Relaxed structures from a DFT study of gaseous SiF3(hfac); name: trifluoro(hexafluoroacetylacetonato)silane

They can include metastable forms and fragments. An ion may have rearranged or come apart. Learned potentials proposed many of the starting structures.

The neutral form of SiF3(hfac) (5 C, 9 F, 1 H, 2 O and 1 Si atoms, singlet), relaxed in ωB97X-D3(BJ):
18
pbc="F F F"
Si 2.233 1.13 0.283
F 3.05 1.903 1.392
F 1.915 2.22 -0.802
F 3.187 -0.034 -0.158
F -0.168 -1.188 -3.584
C -0.893 -1.18 -2.473
F -1.186 -2.449 -2.133
F -2.05 -0.536 -2.71
C -0.143 -0.49 -1.303
O 0.985 -0.078 -1.483
C -0.868 -0.394 -0.043
C -0.29 0.149 1.047
C -1.035 0.243 2.383
F -2.27 -0.27 2.294
F -0.37 -0.426 3.334
F -1.137 1.524 2.763
O 0.927 0.652 1.162
H -1.887 -0.773 0.029

The cation of SiF3(hfac) (5 C, 9 F, 1 H, 2 O and 1 Si atoms, charge +1, doublet), relaxed in ωB97X-D3(BJ):
18
pbc="F F F"
Si -0.409 -0.152 -2.687
F -0.503 -1.696 -2.717
F -1.41 0.496 -3.677
F 0.991 0.506 -2.8
F -2.65 0.5 1.65
C -2.119 1.33 0.752
F -3.023 1.705 -0.126
F -1.599 2.389 1.372
C -0.948 0.574 0.052
O -1.084 0.368 -1.176
C 0.152 0.169 0.883
C 1.222 -0.743 0.415
C 2.283 -1.139 1.477
F 1.648 -1.748 2.487
F 3.195 -1.933 0.962
F 2.846 -0.013 1.939
O 1.251 -1.148 -0.723
H 0.156 0.537 1.916

The anion of SiF3(hfac) (5 C, 9 F, 1 H, 2 O and 1 Si atoms, charge -1, doublet), relaxed in ωB97X-D3(BJ):
18
pbc="F F F"
Si 2.063 0.742 -0.006
F 2.999 1.622 1.033
F 1.858 2.001 -1.005
F 3.274 -0.306 -0.26
F -0.502 -0.268 -3.477
C -0.731 -1.066 -2.408
F -0.186 -2.27 -2.719
F -2.072 -1.257 -2.343
C -0.176 -0.497 -1.131
O 1.12 -0.277 -1.16
C -0.965 -0.304 0
C -0.369 0.181 1.152
C -1.11 0.374 2.44
F -2.402 -0.025 2.345
F -0.562 -0.322 3.466
F -1.135 1.669 2.845
O 0.921 0.547 1.238
H -2.026 -0.543 -0.012

The neutral form of SiF2(hfac) (5 C, 8 F, 1 H, 2 O and 1 Si atoms, doublet), relaxed in ωB97X-D3(BJ):
17
pbc="F F F"
Si 1.799 0.477 -1.149
F 3.135 -0.342 -1.171
F 1.982 1.71 -2.099
F -2.609 -1.791 -0.722
C -1.559 -1.57 -1.531
F -2.017 -1.004 -2.663
F -1.033 -2.762 -1.868
C -0.536 -0.692 -0.854
O 0.549 -0.447 -1.644
C -0.666 -0.18 0.427
C 0.303 0.624 1.007
C 0.21 1.212 2.391
F 0.234 2.558 2.353
F -0.928 0.834 2.997
F 1.242 0.819 3.159
O 1.457 0.972 0.368
H -1.562 -0.418 0.999

The cation of SiF2(hfac) (5 C, 8 F, 1 H, 2 O and 1 Si atoms, charge +1, singlet), relaxed in ωB97X-D3(BJ):
17
pbc="F F F"
Si 1.846 0.479 -1.167
F 3.106 -0.41 -1.102
F 1.98 1.706 -2.094
F -2.581 -1.808 -0.719
C -1.569 -1.579 -1.547
F -2.004 -0.951 -2.634
F -0.988 -2.726 -1.882
C -0.513 -0.681 -0.855
O 0.519 -0.435 -1.606
C -0.672 -0.191 0.437
C 0.312 0.623 0.986
C 0.2 1.231 2.406
F 0.162 2.555 2.288
F -0.906 0.797 2.999
F 1.265 0.866 3.109
O 1.405 0.962 0.369
H -1.564 -0.439 1.013

The anion of SiF2(hfac) (5 C, 8 F, 1 H, 2 O and 1 Si atoms, charge -1, singlet), relaxed in ωB97X-D3(BJ):
17
pbc="F F F"
Si 1.74 0.488 -1.157
F 3.207 -0.068 -1.423
F 1.671 1.788 -2.079
F -2.681 -1.669 -0.743
C -1.558 -1.549 -1.499
F -1.971 -1.059 -2.718
F -1.171 -2.837 -1.803
C -0.535 -0.743 -0.837
O 0.656 -0.611 -1.616
C -0.619 -0.205 0.434
C 0.356 0.546 1.063
C 0.245 1.175 2.377
F 0.276 2.554 2.363
F -0.91 0.838 3.007
F 1.262 0.855 3.248
O 1.576 0.878 0.397
H -1.543 -0.38 0.987
